Relaxed structures from a DFT study of the reaction O-H* + HfCp2Me2 → O-Hf(C5H5)2Me* + CH4 (first ligand exchange) on hydroxylated monoclinic HfO2(-111), with 2.3 terminal OH and 2.3 bridging OH per nm²

They can include metastable forms and reference structures, such as a clean host or a free molecule. Learned potentials proposed many of the starting structures, and made any amorphous part.

A slab (C11H24Hf37O78), relaxed in r2SCAN+rVV10 with the first 45 atoms held:
150
Lattice="11.8704 0 0 -4.9449 11.0328 0 0 0 30" pbc="T T F"
H 5.751 0.775 6.004
H 0.148 4.439 6
H 6.411 8.122 6.001
O 6.536 0.742 6.556
O 0.933 4.409 6.553
O 7.196 8.091 6.554
H 7.313 2.317 6.789
H 1.708 5.995 6.787
H -3.897 9.674 6.787
O 7.827 3.063 7.194
O 2.221 6.74 7.193
O -3.384 10.418 7.194
O 10.59 0.437 7.717
O 4.985 4.115 7.717
O -0.62 7.793 7.717
O 4.18 0.523 7.891
O -1.425 4.201 7.891
O 4.84 7.878 7.891
O 1.743 1.992 8.309
Hf 9.5 2.307 8.263
O 8.008 5.67 8.308
Hf 3.895 5.984 8.263
O 2.403 9.348 8.307
Hf -1.71 9.662 8.263
Hf 6.26 0.164 8.485
O 8.253 0.694 8.528
Hf 3.756 2.563 8.468
Hf 0.655 3.841 8.484
O 2.648 4.372 8.528
Hf -1.849 6.241 8.467
Hf 6.92 7.519 8.484
O -2.957 8.05 8.527
Hf 4.416 9.918 8.467
Hf 0.508 0.409 8.787
Hf 6.774 4.087 8.787
Hf 1.168 7.764 8.787
O 5.817 2.115 9.188
O 0.213 5.793 9.187
O 6.478 9.47 9.187
O -0.555 2.245 9.378
O 5.71 5.923 9.378
O 0.105 9.6 9.378
O 8.502 3.201 9.729
O 2.897 6.879 9.728
O -2.708 10.556 9.728
O 3.702 2.771 10.435
O -1.906 6.457 10.436
O 4.359 10.122 10.433
O 6.614 0.148 10.785
O 1.009 3.828 10.786
O 7.276 7.498 10.788
O 0.204 0.301 10.939
O 6.474 3.979 10.94
O 0.864 7.654 10.938
Hf 5.491 1.976 11.297
Hf -0.118 5.658 11.294
Hf 6.156 9.329 11.294
Hf -0.266 2.279 11.544
Hf 6 5.955 11.549
Hf 0.393 9.632 11.545
O 4.224 0.413 11.615
O -1.384 4.091 11.601
O 4.888 7.764 11.616
O 9.63 1.679 11.688
O 4.023 5.359 11.68
O -1.581 9.036 11.688
Hf 8.513 3.493 11.751
Hf 2.907 7.172 11.751
Hf -2.702 10.845 11.755
Hf 8.359 0.115 11.984
Hf 2.756 3.798 11.984
Hf -2.855 7.481 12.004
O 1.776 1.795 12.35
O 8.04 5.473 12.362
O 2.433 9.145 12.354
O 7.239 1.949 12.504
O 1.63 5.631 12.505
O -3.974 9.306 12.494
O 4.553 3.005 12.848
O 5.198 10.335 12.844
O -1.066 6.675 12.851
O -0.261 2.577 13.568
O 5.996 6.217 13.588
O 0.403 9.914 13.571
O 8.81 3.529 13.921
O 3.209 7.2 13.92
O -2.402 10.888 13.934
O 2.433 3.663 14.081
O -3.195 7.341 14.119
O 3.089 11.011 14.084
Hf 1.481 1.692 14.497
Hf 7.752 5.352 14.507
Hf 2.131 9.035 14.511
O 5.602 1.393 14.75
Hf 7.597 1.923 14.81
Hf 4.502 3.213 14.812
O -0.001 5.067 14.759
Hf 1.99 5.603 14.808
Hf -1.108 6.887 14.811
O 6.265 8.747 14.792
Hf 5.154 10.562 14.8
O 0.22 0.128 14.902
Hf -3.605 9.311 14.862
Hf -1.254 3.469 15.037
O 6.515 3.768 14.999
Hf 5.005 7.148 15.034
O 0.913 7.445 15.002
Hf -0.591 10.822 15.035
O -1.499 8.898 15.336
O 9.675 1.569 15.386
O 4.062 5.248 15.413
O 3.269 1.672 15.581
O -2.342 5.335 15.586
O 3.917 9.009 15.576
O 0.42 2.698 16.108
O 6.67 6.346 16.115
O 1.079 10.061 16.102
H 0.938 3.45 16.504
H 1.596 10.806 16.511
O 7.327 1.319 16.731
O 1.711 4.997 16.736
H 7.162 6.91 16.727
O -3.778 9.233 16.814
H 11.223 0.642 17.171
H 8.108 1.26 17.289
H 2.51 4.961 17.269
H -0.975 8.741 17.688
H 4.924 9.403 17.845
C 11.15 0.174 18.143
H 3.545 0.338 18.08
C 5.516 10.028 18.501
C -1.356 9.187 18.593
Hf -3.867 9.511 18.732
H 8.096 6.661 18.765
C -1.594 10.57 18.785
H 6.395 7.137 18.851
C 7.401 7.384 19.21
C -0.05 0.656 19.289
H 0.555 1.548 19.325
C -1.765 8.513 19.759
H -1.731 7.447 19.92
C 5.744 9.792 19.88
C -2.112 10.747 20.091
H 7.4 7.179 20.286
C 6.573 10.821 20.369
H 2.563 0.656 20.541
H 5.357 8.963 20.45
C -2.235 9.476 20.687
H 6.932 10.919 21.383
H -2.623 9.27 21.673

A slab (C11H24Hf37O78), relaxed in r2SCAN+rVV10 with the first 45 atoms held:
150
Lattice="11.8704 0 0 -4.9449 11.0328 0 0 0 30" pbc="T T F"
H 5.751 0.775 6.004
H 0.148 4.439 6
H 6.411 8.122 6.001
O 6.536 0.742 6.556
O 0.933 4.409 6.553
O 7.196 8.091 6.554
H 7.313 2.317 6.789
H 1.708 5.995 6.787
H -3.897 9.674 6.787
O 7.827 3.063 7.194
O 2.221 6.74 7.193
O -3.384 10.418 7.194
O 10.59 0.437 7.717
O 4.985 4.115 7.717
O -0.62 7.793 7.717
O 4.18 0.523 7.891
O -1.425 4.201 7.891
O 4.84 7.878 7.891
O 1.743 1.992 8.309
Hf 9.5 2.307 8.263
O 8.008 5.67 8.308
Hf 3.895 5.984 8.263
O 2.403 9.348 8.307
Hf -1.71 9.662 8.263
Hf 6.26 0.164 8.485
O 8.253 0.694 8.528
Hf 3.756 2.563 8.468
Hf 0.655 3.841 8.484
O 2.648 4.372 8.528
Hf -1.849 6.241 8.467
Hf 6.92 7.519 8.484
O -2.957 8.05 8.527
Hf 4.416 9.918 8.467
Hf 0.508 0.409 8.787
Hf 6.774 4.087 8.787
Hf 1.168 7.764 8.787
O 5.817 2.116 9.188
O 0.213 5.793 9.187
O 6.478 9.47 9.187
O -0.556 2.245 9.378
O 5.71 5.923 9.378
O 0.104 9.6 9.378
O 8.502 3.201 9.728
O 2.897 6.879 9.728
O -2.708 10.556 9.728
O 3.699 2.764 10.434
O -1.908 6.446 10.434
O 4.358 10.117 10.435
O 6.612 0.147 10.788
O 1.007 3.825 10.785
O 7.274 7.502 10.79
O 0.206 0.298 10.938
O 6.471 3.975 10.937
O 0.865 7.659 10.941
Hf 5.492 1.975 11.295
Hf -0.115 5.655 11.292
Hf 6.154 9.333 11.296
Hf -0.268 2.275 11.541
Hf 5.997 5.952 11.544
O 4.224 0.413 11.615
O -1.381 4.088 11.615
O 4.889 7.768 11.627
Hf 0.391 9.637 11.571
O 9.624 1.679 11.67
O 4.019 5.362 11.67
Hf 2.904 7.177 11.749
O -1.582 9.035 11.689
Hf 8.512 3.488 11.75
Hf -2.693 10.846 11.755
Hf 8.358 0.118 11.985
Hf 2.757 3.801 11.978
Hf -2.852 7.472 11.99
O 1.772 1.792 12.349
O 8.037 5.464 12.353
O 2.429 9.151 12.359
O 7.233 1.947 12.509
O 1.63 5.636 12.496
O -3.967 9.308 12.506
O 4.557 3.009 12.843
O -1.061 6.676 12.841
O 5.213 10.368 12.839
O -0.28 2.53 13.572
O 5.98 6.181 13.578
O 0.39 9.923 13.605
O 8.803 3.513 13.923
O 3.199 7.201 13.919
O -2.398 10.891 13.95
O 2.423 3.673 14.063
O -3.204 7.314 14.088
O 3.096 11.014 14.086
Hf 1.477 1.685 14.49
Hf 7.74 5.344 14.501
Hf 2.126 9.039 14.512
O -0.006 5.054 14.74
O 6.252 8.735 14.707
O 5.596 1.391 14.787
Hf 7.589 1.917 14.822
Hf 4.499 3.226 14.802
Hf 1.982 5.603 14.802
Hf -1.113 6.878 14.8
Hf -3.61 9.271 14.813
Hf 5.16 10.559 14.799
O 0.246 0.091 15.001
Hf -1.258 3.456 15.036
O 6.516 3.769 15.024
Hf 5.002 7.144 15.019
O 0.905 7.44 15.005
Hf -0.607 10.83 15.119
O -1.517 8.876 15.303
O 9.676 1.56 15.416
O 4.057 5.25 15.416
O 3.258 1.721 15.542
O -2.345 5.324 15.578
O 3.933 9.015 15.579
O 0.425 2.703 16.101
O 6.686 6.396 16.108
O 1.128 10.047 16.105
H 0.94 3.458 16.494
H 7.203 7.148 16.474
H 1.631 10.791 16.527
O 1.698 5.004 16.732
O -3.848 8.786 16.737
O 7.34 1.326 16.754
H 2.833 0.272 17.189
H 8.147 1.284 17.275
H 2.499 4.96 17.261
H -0.076 0.678 17.39
H -0.932 9.925 17.425
H 8.981 6.193 17.721
C -1.656 10.599 17.895
H -0.631 7.63 17.97
H 5.395 9.556 18.137
C -0.03 0.162 18.338
H 3.828 0.175 18.625
C -2.615 6.806 18.567
Hf -3.353 9.24 18.557
C -1.434 7.558 18.692
C 6.138 10.07 18.734
C 0.843 0.492 19.401
H 1.55 1.307 19.4
C 8.465 7.037 19.719
H 7.503 6.591 19.923
C -1.469 8.233 19.942
C 6.548 9.699 20.037
H -0.704 8.891 20.325
C -4.319 10.61 20.453
C -2.673 7.893 20.584
H 6.151 8.881 20.618
H -3.804 10.601 21.402
H -2.999 8.239 21.552

A slab (C11H24Hf37O78), relaxed in r2SCAN+rVV10 with the first 45 atoms held:
150
Lattice="11.8704 0 0 -4.9449 11.0328 0 0 0 30" pbc="T T F"
H 5.751 0.775 6.004
H 0.148 4.439 6
H 6.411 8.122 6.001
O 6.536 0.742 6.556
O 0.933 4.409 6.553
O 7.196 8.091 6.554
H 7.313 2.317 6.789
H 1.708 5.995 6.787
H -3.897 9.674 6.787
O 7.827 3.063 7.194
O 2.221 6.74 7.193
O -3.384 10.418 7.194
O 10.59 0.437 7.717
O 4.985 4.115 7.717
O -0.62 7.793 7.717
O 4.18 0.523 7.891
O -1.425 4.201 7.891
O 4.84 7.878 7.891
O 1.743 1.992 8.309
Hf 9.5 2.307 8.263
O 8.008 5.67 8.308
Hf 3.895 5.984 8.263
O 2.403 9.348 8.307
Hf -1.71 9.662 8.263
Hf 6.26 0.164 8.485
O 8.253 0.694 8.528
Hf 3.756 2.563 8.468
Hf 0.655 3.841 8.484
O 2.648 4.372 8.528
Hf -1.849 6.241 8.467
Hf 6.92 7.519 8.484
O -2.957 8.05 8.527
Hf 4.416 9.918 8.467
Hf 0.508 0.409 8.787
Hf 6.774 4.087 8.787
Hf 1.168 7.764 8.787
O 5.817 2.116 9.188
O 0.213 5.793 9.187
O 6.478 9.47 9.187
O -0.556 2.245 9.378
O 5.71 5.923 9.378
O 0.104 9.6 9.378
O 8.502 3.201 9.728
O 2.897 6.879 9.728
O -2.708 10.556 9.728
O 3.701 2.765 10.435
O -1.906 6.454 10.435
O 4.36 10.124 10.439
O 6.617 0.148 10.79
O 1.007 3.826 10.784
O 7.272 7.505 10.789
O 0.204 0.298 10.941
O 6.473 3.975 10.94
O 0.865 7.655 10.938
Hf 5.493 1.974 11.297
Hf -0.12 5.657 11.296
Hf 6.149 9.337 11.309
Hf -0.267 2.276 11.54
Hf 5.999 5.955 11.538
Hf 0.395 9.634 11.544
O 4.225 0.413 11.618
O -1.382 4.091 11.61
O 4.884 7.768 11.626
O 9.627 1.681 11.68
Hf 8.512 3.492 11.749
O 4.019 5.359 11.668
Hf 2.903 7.171 11.749
O -1.582 9.035 11.678
Hf -2.7 10.841 11.755
Hf 8.368 0.113 12.001
Hf 2.757 3.799 11.98
Hf -2.854 7.48 11.996
O 1.776 1.791 12.348
O 8.042 5.476 12.35
O 2.43 9.146 12.359
O 7.239 1.946 12.511
O 1.626 5.628 12.5
O -3.973 9.303 12.509
O 4.556 3.009 12.847
O -1.064 6.682 12.855
O 5.208 10.358 12.871
O -0.266 2.552 13.567
O 5.984 6.191 13.568
O 0.386 9.901 13.574
O 8.804 3.533 13.914
O 3.191 7.187 13.911
O -2.408 10.878 13.929
O 2.429 3.664 14.077
O -3.193 7.337 14.106
O 3.084 11.006 14.102
Hf 1.475 1.681 14.485
Hf 7.745 5.352 14.496
Hf 2.124 9.031 14.511
O -0.007 5.07 14.748
O 6.248 8.74 14.748
O 5.599 1.396 14.758
Hf 7.594 1.927 14.807
Hf 4.499 3.216 14.809
Hf 1.981 5.6 14.804
Hf -1.115 6.89 14.819
Hf -3.621 9.278 14.86
Hf 5.149 10.563 14.856
O 0.248 0.096 14.979
Hf -1.259 3.467 15.028
O 6.514 3.772 15.015
Hf 4.997 7.139 15.008
O 0.902 7.445 15.009
Hf -0.598 10.825 15.031
O 9.669 1.586 15.372
O 4.061 5.248 15.418
O -1.533 8.914 15.382
O 3.262 1.674 15.558
O -2.343 5.334 15.58
O 3.904 8.983 15.566
O 0.421 2.703 16.098
O 6.695 6.388 16.077
O 1.072 10.063 16.104
H 0.936 3.46 16.489
H 7.201 7.141 16.458
H 1.594 10.813 16.498
O 7.348 1.304 16.73
O 1.703 4.995 16.733
O -3.895 8.81 16.801
H 11.139 0.398 17.23
H 8.16 1.21 17.237
H 2.501 4.944 17.266
H 1.816 1.049 17.403
H 5.11 9.979 17.391
H -1.379 10.023 17.74
C 5.804 10.662 17.906
H 5.187 7.28 18.035
C 1.979 0.471 18.298
H 7.612 6.216 18.455
C -2.037 10.461 18.479
Hf 7.552 9.397 18.609
H 10.149 0.147 18.661
C 5.849 7.508 18.856
C 7.119 6.94 19.085
C 1.277 0.649 19.516
H 0.5 1.378 19.689
C -2.179 9.971 19.799
C 5.572 8.415 19.906
H 4.676 9.006 20.01
H -1.6 9.176 20.244
C 7.64 7.512 20.268
C -3.17 10.752 20.447
H 8.591 7.273 20.718
C 6.67 8.407 20.787
H -3.488 10.645 21.471
H 6.757 8.986 21.692
